Relaxed crystal structures

CoFeF6 (P42nm), relaxed in r2SCAN+U:
{"group": "P4_2nm", "cell": {"a": 4.73, "c": 8.818}, "sites": [["Co", "2a", 0, 0, 0.32], ["Fe", "2a", 0, 0, 0.6629], ["F", "4c", 0.317, 0.317, -0.0093], ["F", "4c", 0.2795, 0.2795, 0.3089], ["F", "4c", 0.2858, 0.2858, 0.6721]]}

CoF3 (P42/mnm), relaxed in r2SCANh:
{"group": "P4_2/mnm", "cell": {"a": 4.624, "c": 8.888}, "sites": [["Co", "4e", 0, 0, 0.3336], ["F", "4f", 0.3119, 0.3119, 0], ["F", "8j", 0.2797, 0.2797, 0.3191]]}

RbCo2F7 (I41/amd), relaxed in r2SCAN:
{"group": "I4_1/amd", "origin": 2, "cell": {"a": 6.064, "c": 15.016}, "sites": [["Co", "8e", 0, 0.25, 0.0012], ["Rb", "4b", 0, 0.25, 0.375], ["F", "4a", 0, 0.75, 0.125], ["F", "8e", 0, 0.25, 0.1192], ["F", "16f", 0.2097, 0, 0]]}

RbCo2F7 (I41/amd), relaxed in r2SCAN+U:
{"group": "I4_1/amd", "origin": 2, "cell": {"a": 6.056, "c": 15.121}, "sites": [["Co", "8e", 0, 0.25, 0.0005], ["Rb", "4b", 0, 0.25, 0.375], ["F", "4a", 0, 0.75, 0.125], ["F", "8e", 0, 0.25, 0.1181], ["F", "16f", 0.2103, 0, 0]]}
